Relaxed structures: ZnS0.75Te0.25/ZnS0.3125Se0.6875 on ZnS0.5625Se0.4375(001)

Each layer is strained to the substrate's lattice, and an alloy is one quasirandom cell.

Bulk ZnS0.75Te0.25, strained in its (001) plane (12 S, 4 Te and 16 Zn atoms), relaxed in r2SCAN+rVV10:
32
Lattice="7.7669 0 0 0 7.7669 0 0 0 11.2201" pbc="T T T"
Zn 0.158 3.867 0.564
Zn 3.718 3.883 0.61
Zn 0.023 0.013 0.711
Zn 3.851 0.001 0.735
S 1.919 0.027 2.059
S 5.844 0.042 2.052
S 1.914 3.851 2.061
Te 5.844 3.862 2.06
Zn 1.828 5.824 3.293
Zn 1.933 1.934 3.426
Zn 5.995 5.989 3.489
Zn 5.828 1.809 3.626
S 0.073 1.916 4.862
S 3.807 1.918 4.853
S 0.096 5.849 4.859
Te 3.837 5.84 4.87
Zn 0.164 0 6.215
Zn 0.14 3.881 6.178
Zn 3.728 3.722 6.327
Zn 3.709 0.152 6.35
S 1.903 0.021 7.765
Te 5.849 0.016 7.755
S 1.902 3.862 7.755
Te 5.853 3.864 7.758
Zn 1.926 1.929 9.108
Zn 1.941 5.84 9.082
Zn 5.839 1.94 9.435
Zn 5.815 5.825 9.409
S 0.092 1.905 10.561
S 3.798 1.914 10.563
S 0.083 5.854 10.559
S 3.791 5.853 10.567

A superlattice of the two layers (27 S, 15 Se, 6 Te and 48 Zn atoms), relaxed in r2SCAN:
96
Lattice="7.7669 0 0 0 7.7669 0 0 0 33.7539" pbc="T T T"
Zn 0.121 3.859 0.506
Zn 3.733 3.95 0.62
Zn 7.76 0.039 0.68
Zn 3.896 7.715 0.794
S 1.902 0.027 2.035
S 1.888 3.859 2.018
S 5.87 0.039 2.098
Te 5.855 3.873 2.073
Zn 1.807 5.824 3.278
Zn 1.931 1.94 3.411
Zn 6.013 5.983 3.526
Zn 5.831 1.823 3.644
S 0.083 1.922 4.872
S 3.801 1.919 4.857
S 0.11 5.849 4.888
Te 3.825 5.839 4.861
Zn 0.167 0.007 6.234
Zn 0.146 3.879 6.202
Zn 3.727 3.727 6.33
Zn 3.71 0.147 6.358
S 1.909 0.021 7.784
Te 5.849 0.017 7.774
S 1.91 3.861 7.773
Te 5.85 3.865 7.773
Zn 1.931 1.93 9.127
Zn 1.944 5.837 9.104
Zn 5.819 5.823 9.432
Zn 5.839 1.942 9.459
S 0.1 1.912 10.585
S 3.795 1.917 10.591
S 0.091 5.847 10.587
S 3.789 5.85 10.594
Zn 0.17 3.865 11.831
Zn 0.051 0.014 11.949
Zn 3.709 3.883 11.869
Zn 3.84 0.001 11.98
S 1.926 0.026 13.336
S 5.85 0.04 13.258
Te 5.841 3.856 13.307
S 1.919 3.848 13.351
Zn 1.83 5.826 14.594
Zn 1.938 1.926 14.735
Zn 5.982 6.003 14.702
Zn 5.825 1.78 14.845
S 0.029 1.894 16.125
S 3.852 1.877 16.135
S 0.048 5.87 16.109
Te 3.871 5.853 16.146
Zn 0.001 3.889 17.382
Zn 0.075 7.76 17.507
Zn 3.891 3.71 17.557
Zn 3.785 0.131 17.686
Se 1.896 3.867 18.931
Se 5.878 3.867 18.935
S 1.881 0.012 19.003
Se 5.862 0.01 18.968
Zn 1.838 1.899 20.357
Zn 5.929 1.951 20.414
Zn 5.829 5.811 20.415
Zn 1.934 5.864 20.358
Se 3.866 1.953 21.714
S 0.016 5.812 21.727
S 3.864 5.813 21.706
S 0.02 1.948 21.796
Zn 0.059 3.9 23.103
Zn 3.819 3.943 23.122
Zn 0.002 7.745 23.053
Zn 3.881 7.706 23.069
S 1.936 3.897 24.506
Se 5.827 3.895 24.51
Se 1.938 7.755 24.516
Se 5.829 7.755 24.513
Zn 1.943 2.008 25.887
Zn 1.939 5.762 25.909
Zn 5.824 1.94 25.961
Zn 5.828 5.826 25.98
Se 0.021 1.948 27.393
Se 3.862 1.947 27.394
Se 0.022 5.821 27.395
Se 3.863 5.821 27.397
Zn 3.823 0 28.861
Zn 0.005 3.891 28.853
Zn 3.88 3.885 28.858
Zn 0.058 7.762 28.855
S 1.937 7.749 30.235
Se 1.939 3.903 30.315
Se 5.829 3.908 30.308
Se 5.828 7.754 30.259
Zn 1.901 1.843 31.618
Zn 5.873 1.934 31.708
Zn 1.941 5.929 31.7
Zn 5.823 5.847 31.785
S 0.034 1.897 33.006
Se 3.856 1.898 33.067
S 0.029 5.879 33.062
S 3.851 5.882 33.075
